Relaxed point defects in Cu2HgSiSe2S2 (C2)

Each is one defect in a periodic cell, named by the atoms that it adds and removes. Nearby atoms may have rearranged, and its site needn't be the most stable one. Unless it was free, the lattice is the bulk crystal's, which may come from another functional.

One interstitial Se atom (Cu12Hg6S12Se13Si6, charge -2), loosely relaxed in r2SCAN:
49
Lattice="3.3774 -8.4078 4.9871 3.3774 8.4078 4.9871 -5.1453 0 9.9773" pbc="T T T"
S 0.376 1.359 1.932
Cu 1.111 -3.029 3.514
Cu 1.098 2.733 3.619
Se -0.433 -1.186 4.047
Hg 3.305 -5.374 4.915
Hg 3.3 5.583 4.9
Se 1.358 1.425 5.622
Se 1.227 -3.966 5.722
Cu -0.486 -0.118 6.269
S 3.812 3.979 6.888
S 3.871 -1.613 7.03
S -2.162 1.291 7.046
Si 1.984 2.895 7.267
Si 2.09 -8.289 7.4
Si 2.063 -2.679 7.441
S 0.236 3.983 7.383
S 0.412 -1.411 7.962
Cu 4.418 0.059 8.489
Cu -1.452 -2.577 8.559
Cu -1.397 2.708 8.727
Se 2.744 1.669 9.137
Se 2.731 -4.011 9.164
Se -3.236 -1.136 9.261
Hg 0.688 -5.604 9.92
Hg 0.736 0.203 10.049
Se 0.051 3.981 10.298
Se 4.757 -1.125 10.586
Se -1.186 -3.903 10.778
Hg 1.278 6.103 10.832
Se -1.415 1.372 10.875
Cu 3.003 -2.641 11.158
Cu 2.967 2.71 11.315
Cu -3.123 -0.16 11.515
S 1.241 -1.504 12.014
Si -0.32 3.032 12.335
Si -0.582 -8.215 12.488
Si -0.495 -2.669 12.526
S 3.698 1.155 12.9
S 1.706 3.713 12.906
S -2.311 -1.64 12.993
S -2.23 3.978 12.966
Cu 1.887 -0.047 13.632
Se 0.137 1.513 14.21
Se 0.252 -3.951 14.255
Hg -1.71 -0.057 14.974
Se 2.093 -1.088 15.779
Cu 0.521 2.744 16.234
Cu 0.556 -2.879 16.416
S 1.084 1.376 17.957

One interstitial Se atom (Cu12Hg6S12Se13Si6), loosely relaxed in r2SCAN:
49
Lattice="3.3774 -8.4078 4.9871 3.3774 8.4078 4.9871 -5.1453 0 9.9773" pbc="T T T"
S 0.341 1.235 2.182
Cu 1.09 2.869 3.636
Cu 1.063 -2.856 3.699
Se -0.681 -1.233 4.266
Hg 3.424 -5.648 5.066
Hg 3.339 0.108 5.069
Hg 3.442 5.967 5.212
Se 1.342 -4.147 5.709
Se 1.333 1.679 5.722
Cu -0.33 0.002 6.302
S -2.141 1.269 6.903
S 3.808 -1.61 6.974
S 3.896 4.172 6.983
Si 2.063 -2.782 7.38
Si 2.15 3.022 7.418
S 0.269 -1.663 7.718
S 0.423 4.259 7.783
Cu -1.248 2.804 8.281
Cu 4.41 0.004 8.436
Cu -1.516 -2.832 8.631
Se 2.833 1.682 9.104
Se 2.713 -3.967 9.231
Se -3.018 -1.041 9.305
Hg 0.7 -5.54 9.922
Hg 0.659 -0.814 10.013
Se 0.123 1.673 9.958
Hg 0.725 5.538 10.044
Se 4.657 -1.025 10.664
Se -1.218 -3.935 10.794
Cu 3.017 -2.67 11.22
Se -1.83 1.815 11.288
Cu 2.898 2.717 11.334
Cu -3.095 -0.25 11.591
S 1.146 4.049 12.124
S 1.268 -1.607 12.274
Si -0.477 -8.254 12.499
Si 5.316 0.121 12.538
Si -0.486 -2.788 12.649
Si -0.663 3.054 12.786
S 3.56 1.272 12.957
S -2.232 -1.634 13.137
S -2.308 4.329 13.259
Cu 1.863 -0.004 13.756
Se 0.329 -4.141 14.305
Se 0.219 1.679 14.401
Se 2.146 -1.214 15.803
Cu 0.473 -2.896 16.406
Cu 0.522 2.825 16.479
S 1.135 1.256 17.978

One interstitial Se atom (Cu12Hg6S12Se13Si6, charge +2), loosely relaxed in r2SCAN:
49
Lattice="3.3774 -8.4078 4.9871 3.3774 8.4078 4.9871 -5.1453 0 9.9773" pbc="T T T"
S 0.561 0.951 2.412
Si -1.278 -0.022 2.658
Cu 0.87 2.881 3.585
Cu 1.147 -2.84 3.676
Se -0.665 -1.392 4.411
Hg 3.355 5.656 5.067
Se 1.375 1.682 5.685
Se 1.446 -3.917 5.851
Cu -0.264 0.024 6.313
Se 3.715 -4.545 6.432
S -2.133 1.18 6.936
S 3.87 4.089 7.039
S 3.746 -1.317 7.106
Si 2.106 2.951 7.465
Si 2.005 -2.465 7.654
S 0.289 4.003 7.912
S 0.232 -1.392 8.018
Cu -1.543 2.659 8.543
Cu -1.459 -2.796 8.593
Cu 4.485 0.078 8.704
Se -3.181 -1.211 9.197
Se 2.869 1.762 9.277
Se 2.708 -3.806 9.427
Hg 0.877 0.23 9.946
Hg 0.752 -5.563 9.984
Hg 0.717 5.431 10.013
Se -1.222 -3.969 10.686
Se -1.228 1.649 10.739
Se 4.768 -1.15 10.772
Cu -2.91 -0.029 11.262
Cu 3.07 -2.704 11.52
Cu 3.163 2.793 11.463
S 1.255 -1.376 11.88
S 1.322 4.024 12.068
Si -0.448 -2.593 12.348
Si -0.477 2.927 12.517
S -2.24 -1.563 12.901
S 3.752 1.217 13.007
S -2.202 4.107 12.986
Cu 1.926 -0.032 13.582
Se 0.53 -3.763 14.02
Se 0.238 1.608 14.245
Hg -0.864 -6.211 14.528
Hg -1.827 0.063 14.845
Se 2.1 -1.309 15.629
Cu 0.213 -2.807 16.221
Cu 0.477 2.787 16.339
Si 2.877 -0.015 17.33
S 1.133 1.171 17.787

One interstitial Se atom (Cu12Hg6S12Se13Si6, charge -1, atomic moments summing to 0.8 μB), loosely relaxed in r2SCAN:
49
Lattice="3.3774 -8.4078 4.9871 3.3774 8.4078 4.9871 -5.1453 0 9.9773" pbc="T T T"
S 0.372 1.343 1.958
Cu 1.119 -3.039 3.537
Cu 1.101 2.747 3.612
Se -0.429 -1.192 4.079
Hg 3.334 -5.415 4.929
Hg 3.279 5.573 4.901
Se 1.358 1.451 5.626
Se 1.258 -3.989 5.732
Cu -0.485 -0.093 6.284
S 3.799 3.99 6.899
S 3.864 -1.585 7.021
S -2.164 1.303 7.056
Si 1.999 2.875 7.303
Si 2.071 -8.288 7.426
Si 2.074 -2.679 7.437
S 0.222 3.979 7.438
S 0.415 -1.415 7.948
Cu -1.457 -2.545 8.549
Cu 4.432 0.05 8.506
Cu -1.33 2.707 8.745
Se 2.756 -3.997 9.166
Se 2.763 1.656 9.16
Se -3.261 -1.14 9.263
Hg 0.732 -5.567 9.95
Hg 0.754 0.161 10.042
Se 0.202 3.864 10.266
Se 4.74 -1.133 10.614
Se -1.18 -3.897 10.744
Hg 1.201 6.163 10.772
Se -1.435 1.343 10.851
Cu 2.991 -2.666 11.185
Cu 3.014 2.718 11.365
Cu -3.137 -0.179 11.516
S 1.245 -1.503 12.022
Si -0.386 2.987 12.327
Si -0.589 -8.199 12.507
Si -0.48 -2.685 12.514
S 1.623 3.803 12.807
S 3.689 1.174 12.947
S -2.24 3.997 12.911
S -2.298 -1.663 12.989
Cu 1.87 -0.039 13.643
Se 0.273 -3.969 14.247
Se 0.12 1.522 14.181
Hg -1.745 -0.06 14.949
Se 2.105 -1.092 15.78
Cu 0.503 2.775 16.193
Cu 0.521 -2.852 16.383
S 1.068 1.391 17.919

One interstitial Se atom (Cu12Hg6S12Se13Si6, charge +1, atomic moments summing to 0.8 μB), loosely relaxed in r2SCAN:
49
Lattice="3.3774 -8.4078 4.9871 3.3774 8.4078 4.9871 -5.1453 0 9.9773" pbc="T T T"
S 1.391 1.961 2.103
Cu 1.131 -2.821 3.613
Cu 1.329 3.132 3.955
Se -0.568 -1.162 4.26
Hg 3.322 0.026 5.033
Hg 3.425 5.795 5.145
Se 1.252 -3.982 5.761
Se 1.359 1.629 5.813
Se 3.148 -7.533 6.138
Cu -0.336 -0.048 6.407
S 3.846 -1.624 6.992
S -2.109 1.243 7.038
S 3.833 4.082 7.046
Si 2.086 -2.724 7.485
Si 2.108 2.905 7.554
S 0.37 -1.535 7.971
S 0.347 4.032 8.045
Cu -1.416 -2.8 8.611
Cu 4.491 -0.186 8.604
Cu -1.467 2.762 8.6
Se 2.691 -4.073 9.252
Se -3.067 -1.164 9.27
Se 2.947 1.609 9.26
Hg 0.709 -5.674 10.002
Hg 1.014 -0.034 9.972
Hg 0.873 5.581 10.081
Se -1.208 -3.976 10.727
Se 4.472 -1.443 10.717
Se -0.924 1.663 10.664
Cu 2.833 -3.052 11.438
Cu -2.613 0.114 11.368
Cu 3.056 2.672 11.407
S 1.247 -1.55 12.051
S 1.378 4.04 12.078
Si -0.472 -8.332 12.466
Si -0.494 -2.681 12.482
Si 5.106 -0.141 12.522
Si -0.403 2.951 12.524
S -2.251 -1.521 12.943
S 3.514 1.165 13.01
S -2.031 4.251 13.012
Cu 1.746 -0.079 13.695
Se 0.244 -3.992 14.225
Se 0.174 1.632 14.296
Hg -2.057 -5.196 14.353
Se 2.223 -1.263 15.718
Cu 0.508 -2.863 16.343
Cu 0.495 2.839 16.391
S 1.069 1.136 17.784

One interstitial Se atom (Cu12Hg6S12Se13Si6, charge +2), loosely relaxed in HSE06:
49
Lattice="3.3774 -8.4078 4.9871 3.3774 8.4078 4.9871 -5.1453 0 9.9773" pbc="T T T"
S 0.535 0.978 2.361
Si -1.274 -0.039 2.66
Cu 0.85 2.865 3.601
Cu 1.155 -2.849 3.672
Se -0.662 -1.397 4.398
Hg 3.353 5.65 5.053
Se 1.381 1.68 5.688
Se 1.511 -3.92 5.903
Cu -0.275 0.022 6.312
Se 3.745 -4.532 6.435
S -2.157 1.186 6.923
S 3.845 4.082 7.023
S 3.73 -1.315 7.087
Si 2.097 2.949 7.466
Si 2.017 -2.445 7.674
S 0.302 4.01 7.926
S 0.249 -1.389 8.036
Cu -1.512 2.651 8.537
Cu -1.467 -2.802 8.587
Cu 4.496 0.075 8.713
Se -3.2 -1.217 9.184
Se 2.845 1.755 9.266
Se 2.693 -3.822 9.397
Hg 0.733 -5.564 9.984
Hg 0.861 0.241 9.955
Hg 0.724 5.44 10.007
Se -1.208 -3.964 10.701
Se -1.231 1.653 10.747
Se 4.783 -1.167 10.786
Cu -2.897 -0.035 11.265
Cu 3.061 -2.703 11.517
Cu 3.155 2.785 11.475
S 1.232 -1.385 11.882
S 1.286 4.026 12.043
Si -0.456 -2.591 12.355
Si -0.491 2.927 12.514
S -2.225 -1.555 12.927
S 3.781 1.21 13.025
S -2.206 4.105 12.984
Cu 1.926 -0.026 13.583
Se 0.504 -3.783 14.032
Se 0.221 1.613 14.229
Hg -0.879 -6.192 14.514
Hg -1.822 0.089 14.844
Se 2.125 -1.321 15.634
Cu 0.234 -2.764 16.213
Cu 0.482 2.791 16.34
Si 2.892 -0.031 17.327
S 1.169 1.157 17.794

One interstitial Se atom (Cu12Hg6S12Se13Si6, charge +1, atomic moments summing to 0.8 μB), relaxed in HSE06:
49
Lattice="3.3774 -8.4078 4.9871 3.3774 8.4078 4.9871 -5.1453 0 9.9773" pbc="T T T"
S 1.403 1.96 2.073
Cu 1.117 -2.807 3.6
Cu 1.331 3.127 3.962
Se -0.6 -1.187 4.273
Hg 3.322 0.038 5.036
Hg 3.418 5.787 5.137
Se 1.26 -3.987 5.753
Se 1.377 1.622 5.826
Se 3.174 -7.543 6.139
Cu -0.34 -0.032 6.418
S 3.826 -1.619 6.976
S -2.136 1.256 7.029
S 3.813 4.078 7.029
Si 2.085 -2.729 7.478
Si 2.107 2.9 7.555
S 0.391 -1.533 7.98
S 0.371 4.028 8.065
Cu -1.424 -2.785 8.609
Cu 4.487 -0.175 8.604
Cu -1.477 2.773 8.605
Se 2.678 -4.08 9.227
Se 2.919 1.602 9.25
Se -3.103 -1.153 9.268
Hg 0.708 -5.66 10.001
Hg 1.006 -0.027 9.97
Hg 0.86 5.574 10.084
Se -1.2 -3.979 10.728
Se 4.514 -1.43 10.739
Se -0.917 1.666 10.689
Cu 2.856 -3.059 11.431
Cu -2.6 0.121 11.355
Cu 3.057 2.663 11.411
S 1.238 -1.556 12.014
S 1.362 4.039 12.068
Si -0.477 -8.326 12.468
Si -0.494 -2.679 12.464
Si 5.117 -0.148 12.542
Si -0.404 2.947 12.534
S -2.228 -1.519 12.961
S 3.536 1.156 13.035
S -2.019 4.238 13.022
Cu 1.744 -0.095 13.689
Se 0.222 -3.974 14.2
Se 0.164 1.617 14.285
Hg -2.04 -5.192 14.365
Se 2.239 -1.262 15.738
Cu 0.504 -2.866 16.346
Cu 0.485 2.831 16.376
S 1.087 1.154 17.819

One interstitial Se atom (Cu12Hg6S12Se13Si6), relaxed in HSE06:
49
Lattice="3.3774 -8.4078 4.9871 3.3774 8.4078 4.9871 -5.1453 0 9.9773" pbc="T T T"
S 0.337 1.236 2.149
Cu 1.073 2.871 3.633
Cu 1.052 -2.844 3.695
Se -0.698 -1.216 4.262
Hg 3.409 -5.65 5.057
Hg 3.335 0.112 5.077
Hg 3.431 5.954 5.198
Se 1.357 -4.146 5.712
Se 1.353 1.685 5.731
Cu -0.326 0.017 6.319
S -2.165 1.268 6.896
S 3.79 -1.613 6.963
S 3.883 4.173 6.963
Si 2.066 -2.793 7.381
Si 2.155 3.017 7.426
S 0.289 -1.672 7.736
S 0.447 4.249 7.823
Cu -1.258 2.799 8.289
Cu 4.409 0.002 8.442
Cu -1.525 -2.834 8.624
Se 2.825 1.688 9.097
Se 2.691 -3.968 9.226
Se -3.047 -1.052 9.298
Hg 0.699 -5.541 9.925
Hg 0.662 -0.797 10.002
Se 0.136 1.671 9.99
Hg 0.725 5.562 10.038
Se 4.69 -1.02 10.686
Se -1.199 -3.938 10.802
Cu 3.047 -2.679 11.234
Se -1.833 1.862 11.279
Cu 2.902 2.721 11.335
Cu -3.072 -0.241 11.603
S 1.121 4.051 12.093
S 1.246 -1.628 12.237
Si -0.477 -8.269 12.495
Si 5.326 0.129 12.542
Si -0.489 -2.802 12.649
Si -0.662 3.064 12.793
S 3.583 1.274 12.975
S -2.206 -1.636 13.157
S -2.3 4.316 13.272
Cu 1.847 -0.001 13.726
Se 0.306 -4.156 14.299
Se 0.193 1.674 14.384
Se 2.157 -1.214 15.797
Cu 0.475 -2.899 16.408
Cu 0.53 2.821 16.483
S 1.16 1.245 17.994

One interstitial Se atom (Cu12Hg6S12Se13Si6, charge -2), loosely relaxed in HSE06:
49
Lattice="3.3774 -8.4078 4.9871 3.3774 8.4078 4.9871 -5.1453 0 9.9773" pbc="T T T"
S 0.381 1.35 1.927
Cu 1.068 -3.028 3.527
Cu 1.091 2.741 3.629
Se -0.34 -1.072 4.082
Hg 3.335 5.608 4.924
Se 1.403 1.439 5.642
Se 1.287 -3.993 5.728
Cu -0.448 -0.025 6.328
S 3.795 3.984 6.893
S 3.845 -1.613 7.027
S -2.202 1.301 6.997
Si 1.988 2.898 7.282
Si 2.082 -8.263 7.399
Si 2.062 -2.696 7.442
S 0.25 3.968 7.423
S 0.402 -1.451 7.943
Cu -1.48 -2.584 8.493
Cu 4.387 0.061 8.514
Cu -1.494 2.668 8.69
Se 2.685 1.662 9.135
Se 2.713 -4.004 9.174
Se -3.226 -1.131 9.24
Hg 0.682 -5.548 9.917
Hg 0.688 0.159 10.001
Se -0.009 3.916 10.328
Hg 1.248 6.058 10.371
Se 4.779 -1.134 10.628
Se -1.186 -3.912 10.782
Se -1.381 1.373 10.92
Cu 2.996 -2.637 11.206
Cu 2.949 2.77 11.272
Cu -3.094 -0.18 11.53
S 1.2 -1.501 12.01
Si -0.316 3.015 12.395
Si -0.577 -8.216 12.495
Si -0.497 -2.696 12.535
S 3.725 1.192 12.915
S 1.681 3.694 12.913
S -2.293 -1.66 13.026
S -2.2 3.984 13.013
Cu 1.896 -0.018 13.627
Se 0.126 1.507 14.231
Se 0.255 -3.949 14.267
Hg -1.788 -5.405 14.908
Hg -1.711 -0.082 14.971
Se 2.137 -1.09 15.793
Cu 0.52 2.736 16.249
Cu 0.592 -2.862 16.451
S 1.098 1.36 17.99

One interstitial Se atom (Cu12Hg6S12Se13Si6, charge -1, atomic moments summing to 0.8 μB), loosely relaxed in HSE06:
49
Lattice="3.3774 -8.4078 4.9871 3.3774 8.4078 4.9871 -5.1453 0 9.9773" pbc="T T T"
S 0.401 1.327 1.955
Cu 1.046 -3.031 3.553
Cu 1.088 2.761 3.623
Se -0.421 -1.115 4.111
Hg 3.298 5.588 4.931
Se 1.412 1.457 5.635
Se 1.306 -4.009 5.74
Cu -0.431 0.012 6.333
S 3.78 3.991 6.9
S 3.834 -1.594 7.021
S -2.185 1.31 7.036
Si 2.01 2.86 7.313
Si 2.084 -8.258 7.413
Si 2.063 -2.693 7.445
S 0.243 3.949 7.458
S 0.393 -1.452 7.923
Cu -1.477 -2.538 8.541
Cu 4.427 0.052 8.513
Cu -1.353 2.712 8.735
Se 2.735 -3.99 9.179
Se 2.711 1.628 9.152
Se -3.266 -1.14 9.254
Hg 0.73 -5.527 9.969
Hg 0.72 0.095 9.99
Hg 0.964 6.179 10.16
Se 0.221 3.805 10.302
Se 4.769 -1.133 10.647
Se -1.183 -3.916 10.757
Se -1.369 1.342 10.893
Cu 3.005 -2.655 11.23
Cu 3.026 2.737 11.339
Cu -3.076 -0.203 11.527
S 1.209 -1.512 12.018
Si -0.389 2.98 12.399
Si -0.57 -8.197 12.525
Si -0.483 -2.715 12.528
S 1.587 3.806 12.79
S -2.287 -1.695 13.031
S 3.734 1.212 12.967
S -2.218 4.007 12.959
Cu 1.893 -0.001 13.6
Se 0.112 1.519 14.204
Se 0.284 -3.976 14.261
Hg -1.764 -5.434 14.95
Hg -1.731 -0.088 14.948
Se 2.076 -1.054 15.802
Cu 0.513 2.76 16.231
Cu 0.531 -2.854 16.412
S 1.101 1.383 17.977
